Relaxed structures from a DFT study of C on O's site next to Ca on Ga's site in Ga2O3 (C2/m); at a 6-fold site of Ga and a 3-fold site of O

They can include metastable forms, forms that only their symmetry keeps from distorting, and reference structures, such as a clean host or a free molecule. Many lattices were held, and may come from another functional. Learned potentials proposed many of the starting structures, and made any amorphous part.

A supercell with the defect (1 C, 1 Ca, 31 Ga and 47 O atoms, net moment 1 μB), relaxed in HSE06:
80
Lattice="-7.5171 -1.5199 5.6388 -6.1283 7.5996 -0.0022 -4.7395 -7.5996 -5.6432" pbc="T T T"
O -8.833 -3.043 -5.318
Ga -6.928 -6.093 -4.62
Ga -6.958 -3.089 -4.601
O -5.019 -6.071 -4.251
O -11.134 -1.544 -4.217
Ga -4.045 -4.549 -3.952
Ga -10.13 -3.057 -3.98
Ga -10.171 0 -4.003
O -7.356 -1.57 -3.474
O -7.318 -7.607 -3.448
O -7.269 -4.578 -3.404
O -9.674 -6.083 -2.192
O -9.628 -3.059 -2.225
O -9.69 -0.016 -2.227
O -9.708 2.919 -2.19
Ga -6.911 -1.542 -1.701
Ga -12.933 -0.016 -1.718
Ga -6.932 1.548 -1.72
Ga -6.805 -4.545 -1.637
Ga -12.939 -3.045 -1.631
O -6.038 0.007 -1.501
O -5.87 3.048 -1.479
O -11.939 -4.556 -1.373
O -5.826 -3.01 -1.384
O -11.953 -1.52 -1.365
Ga -6.785 4.598 -1.449
O -11.996 1.506 -1.338
Ca -3.906 -0.076 -1.19
Ga -10.058 -7.627 -1.102
Ga -10.044 -4.557 -1.069
Ga -10.046 -1.522 -1.099
Ga -3.86 -3.116 -1.016
Ga -10.071 1.473 -1.023
O -14.282 -3.027 -0.353
O -8.184 -1.513 -0.351
O -14.29 -0.053 -0.436
O -8.15 -4.559 -0.261
O -1.861 -0.034 -0.269
O -8.18 1.533 -0.341
O -8.091 4.49 -0.191
O -10.205 -3.02 0.249
O -16.344 -1.506 0.339
O -10.23 0.004 0.335
O -10.191 -6.023 0.395
O -4.075 -1.708 0.427
O -4.051 1.637 0.381
O -10.242 3.008 0.378
Ga -14.433 1.374 0.828
Ga -8.389 -2.926 1.029
Ga -8.294 0.051 1.038
Ga -14.477 -1.57 1.064
Ga -8.308 3.041 1.114
Ga -8.327 6.056 1.088
O -12.581 -4.577 1.314
O -6.363 -0.002 1.341
O -6.522 -3.072 1.43
O -12.553 -1.516 1.403
O -12.636 1.56 1.371
O -6.379 3.026 1.39
Ga -11.554 -3.055 1.542
Ga -5.445 -1.565 1.64
Ga -11.574 0.05 1.616
Ga -5.37 1.52 1.656
Ga -11.577 3.046 1.664
O -14.843 0.029 2.121
O -8.648 -1.433 2.215
O -8.621 1.533 2.214
O -8.67 4.546 2.271
O -9.24 -4.052 2.671
C -10.502 -3.574 3.092
O -10.986 0.217 3.297
O -11.088 3.072 3.42
O -11.107 6.069 3.408
Ga -8.161 -1.501 3.993
Ga -8.208 1.534 3.99
O -7.196 0.031 4.268
O -13.3 4.577 4.276
Ga -11.434 1.527 4.563
Ga -11.402 4.563 4.582
O -9.531 1.534 5.279

A supercell with the defect (1 C, 1 Ca, 31 Ga and 47 O atoms, net moment 1 μB), relaxed in PBEsol:
80
Lattice="-7.5171 -1.5199 5.6388 -6.1283 7.5996 -0.0022 -4.7395 -7.5996 -5.6432" pbc="T T T"
O -8.838 -3.043 -5.329
Ga -6.935 -6.094 -4.621
Ga -6.965 -3.084 -4.599
O -5.027 -6.071 -4.244
O -11.141 -1.543 -4.209
Ga -10.127 -3.056 -3.977
Ga -10.169 0.001 -4
Ga -4.047 -4.547 -3.95
O -7.389 -1.565 -3.474
O -7.353 -7.605 -3.45
O -7.303 -4.579 -3.407
O -9.644 -6.081 -2.19
O -9.6 -3.057 -2.223
O -9.661 -0.012 -2.226
O -9.674 2.92 -2.193
Ga -6.913 -1.54 -1.704
Ga -12.94 -0.013 -1.721
Ga -6.939 1.543 -1.72
Ga -6.811 -4.543 -1.642
Ga -12.943 -3.044 -1.635
O -6.027 0.007 -1.492
O -5.857 3.036 -1.488
O -11.939 -4.558 -1.382
O -5.822 -3.009 -1.39
O -11.953 -1.518 -1.363
Ga -6.773 4.589 -1.445
O -11.994 1.508 -1.339
Ca -3.897 -0.086 -1.214
Ga -10.057 -7.623 -1.098
Ga -10.044 -4.556 -1.071
Ga -10.044 -1.52 -1.1
Ga -3.857 -3.108 -1.026
Ga -10.07 1.476 -1.024
O -14.287 -0.056 -0.421
O -8.148 -4.555 -0.251
O -14.279 -3.03 -0.341
O -8.181 -1.51 -0.342
O -1.865 -0.037 -0.262
O -8.178 1.536 -0.33
O -8.088 4.493 -0.189
O -10.211 -3.023 0.242
O -16.349 -1.505 0.329
O -10.231 0 0.327
O -10.197 -6.024 0.384
O -4.077 -1.698 0.412
O -4.056 1.621 0.362
O -10.241 3.01 0.364
Ga -14.434 1.383 0.842
Ga -8.385 -2.933 1.026
Ga -8.296 0.047 1.041
Ga -14.479 -1.564 1.063
Ga -8.31 3.04 1.114
Ga -8.333 6.059 1.087
O -12.587 -4.574 1.316
O -6.518 -3.068 1.434
O -12.558 -1.512 1.417
O -6.371 -0.001 1.352
O -12.634 1.561 1.382
O -6.381 3.025 1.391
Ga -11.551 -3.052 1.552
Ga -5.438 -1.561 1.642
Ga -11.566 0.051 1.623
Ga -5.363 1.518 1.657
Ga -11.567 3.05 1.666
O -14.873 0.031 2.124
O -8.678 -1.44 2.214
O -8.652 1.532 2.212
O -8.701 4.548 2.267
O -9.239 -4.065 2.665
C -10.489 -3.573 3.091
O -10.945 0.21 3.3
O -11.058 3.069 3.421
O -11.076 6.072 3.411
Ga -8.169 -1.502 3.991
Ga -8.218 1.533 3.985
O -7.197 0.031 4.264
O -13.294 4.577 4.264
Ga -11.431 1.52 4.561
Ga -11.397 4.565 4.578
O -9.534 1.53 5.29

A supercell with the defect (1 C, 1 Ca, 31 Ga and 47 O atoms, net moment 1 μB), relaxed in RPBE:
80
Lattice="-7.5171 -1.5199 5.6388 -6.1283 7.5996 -0.0022 -4.7395 -7.5996 -5.6432" pbc="T T T"
O -8.851 -3.043 -5.341
Ga -6.952 -6.097 -4.621
Ga -6.979 -3.08 -4.588
O -5.044 -6.074 -4.225
O -11.152 -1.542 -4.189
Ga -10.124 -3.055 -3.973
Ga -10.165 0.002 -3.996
Ga -4.049 -4.549 -3.949
O -7.43 -1.557 -3.466
O -7.407 -7.605 -3.448
O -7.356 -4.58 -3.403
O -9.595 -6.078 -2.195
O -9.556 -3.055 -2.226
O -9.614 -0.01 -2.231
O -9.629 2.915 -2.203
Ga -6.912 -1.537 -1.702
Ga -12.954 -0.009 -1.726
Ga -6.941 1.536 -1.712
Ga -6.825 -4.541 -1.645
Ga -12.95 -3.04 -1.644
O -6.011 0.006 -1.473
O -5.842 3.027 -1.504
Ga -6.763 4.581 -1.463
O -11.935 -4.556 -1.398
O -5.814 -3.012 -1.408
O -11.951 -1.513 -1.369
Ca -3.875 -0.1 -1.264
O -11.992 1.512 -1.348
Ga -10.045 -7.616 -1.101
Ga -10.038 -4.554 -1.08
Ga -10.037 -1.517 -1.106
Ga -3.848 -3.11 -1.039
Ga -10.066 1.477 -1.031
O -14.274 -0.052 -0.397
O -14.266 -3.027 -0.327
O -8.17 -1.508 -0.327
O -1.863 -0.04 -0.263
O -8.169 1.538 -0.316
O -8.143 -4.548 -0.236
O -8.073 4.494 -0.194
O -10.224 -3.02 0.233
O -16.36 -1.503 0.318
O -10.241 -0.002 0.318
O -4.07 1.599 0.334
O -10.211 -6.024 0.373
O -4.085 -1.686 0.38
O -10.248 3.012 0.351
Ga -14.449 1.401 0.873
Ga -8.39 -2.94 1.036
Ga -14.486 -1.555 1.071
Ga -8.307 0.043 1.051
Ga -8.315 3.039 1.117
Ga -8.343 6.062 1.082
O -12.598 -4.573 1.33
O -6.517 -3.06 1.448
O -6.384 -0.001 1.378
O -12.64 1.571 1.404
O -6.385 3.023 1.405
O -12.565 -1.506 1.456
Ga -11.553 -3.05 1.552
Ga -5.423 -1.554 1.637
Ga -11.562 0.061 1.627
Ga -5.353 1.513 1.655
Ga -11.556 3.058 1.671
O -14.918 0.037 2.139
O -8.734 -1.445 2.226
O -8.695 1.534 2.215
O -8.749 4.551 2.264
O -9.231 -4.114 2.625
C -10.473 -3.583 3.079
O -10.894 0.211 3.293
O -11.006 3.069 3.418
O -11.025 6.078 3.403
Ga -8.167 -1.499 3.988
Ga -8.229 1.535 3.982
O -13.285 4.576 4.245
O -7.19 0.036 4.256
Ga -11.423 1.515 4.555
Ga -11.384 4.569 4.57
O -9.526 1.529 5.304

A supercell with the defect (1 C, 1 Ca, 31 Ga and 47 O atoms, net moment 1 μB), relaxed in r2SCAN:
80
Lattice="-7.5171 -1.5199 5.6388 -6.1283 7.5996 -0.0022 -4.7395 -7.5996 -5.6432" pbc="T T T"
O -8.836 -3.041 -5.325
Ga -6.937 -6.093 -4.623
Ga -6.964 -3.083 -4.601
O -5.03 -6.072 -4.244
O -11.144 -1.544 -4.21
Ga -4.046 -4.549 -3.953
Ga -10.128 -3.056 -3.978
Ga -10.169 0 -4
O -7.348 -7.606 -3.451
O -7.377 -1.564 -3.473
O -7.293 -4.577 -3.406
O -9.649 -6.08 -2.19
O -9.606 -3.057 -2.223
O -9.666 -0.014 -2.225
O -9.685 2.919 -2.192
Ga -6.915 -1.544 -1.701
Ga -12.943 -0.015 -1.72
Ga -6.937 1.548 -1.717
Ga -6.813 -4.545 -1.638
Ga -12.945 -3.043 -1.637
O -6.032 0.007 -1.492
O -5.855 3.041 -1.481
Ga -6.779 4.593 -1.464
O -11.936 -4.556 -1.381
O -5.817 -3.011 -1.39
O -11.951 -1.518 -1.367
O -11.992 1.506 -1.339
Ca -3.899 -0.082 -1.214
Ga -10.053 -7.621 -1.094
Ga -10.042 -4.555 -1.069
Ga -10.043 -1.521 -1.095
Ga -3.854 -3.116 -1.02
Ga -10.069 1.474 -1.022
O -14.287 -0.052 -0.418
O -8.151 -4.556 -0.253
O -14.278 -3.028 -0.342
O -8.182 -1.514 -0.339
O -1.863 -0.037 -0.264
O -8.179 1.534 -0.331
O -8.087 4.49 -0.198
O -10.212 -3.02 0.242
O -16.348 -1.505 0.331
O -10.23 0 0.328
O -10.199 -6.026 0.383
O -4.074 -1.703 0.41
O -4.056 1.628 0.366
O -10.239 3.007 0.368
Ga -14.439 1.388 0.845
Ga -8.39 -2.937 1.033
Ga -8.298 0.044 1.038
Ga -14.481 -1.562 1.062
Ga -8.309 3.038 1.108
Ga -8.331 6.058 1.081
O -12.587 -4.574 1.317
O -6.52 -3.069 1.435
O -12.561 -1.508 1.415
O -6.373 -0.004 1.351
O -12.638 1.567 1.382
O -6.385 3.024 1.394
Ga -11.555 -3.05 1.543
Ga -5.436 -1.562 1.641
Ga -11.569 0.055 1.619
Ga -5.365 1.516 1.658
Ga -11.564 3.051 1.669
O -14.867 0.035 2.126
O -8.674 -1.438 2.217
O -8.644 1.53 2.211
O -8.693 4.546 2.263
O -9.23 -4.077 2.642
C -10.495 -3.575 3.086
O -10.955 0.219 3.298
O -11.06 3.073 3.425
O -11.08 6.073 3.412
Ga -8.164 -1.499 3.991
Ga -8.218 1.535 3.986
O -7.192 0.034 4.266
O -13.293 4.578 4.267
Ga -11.43 1.526 4.567
Ga -11.397 4.567 4.585
O -9.532 1.533 5.291
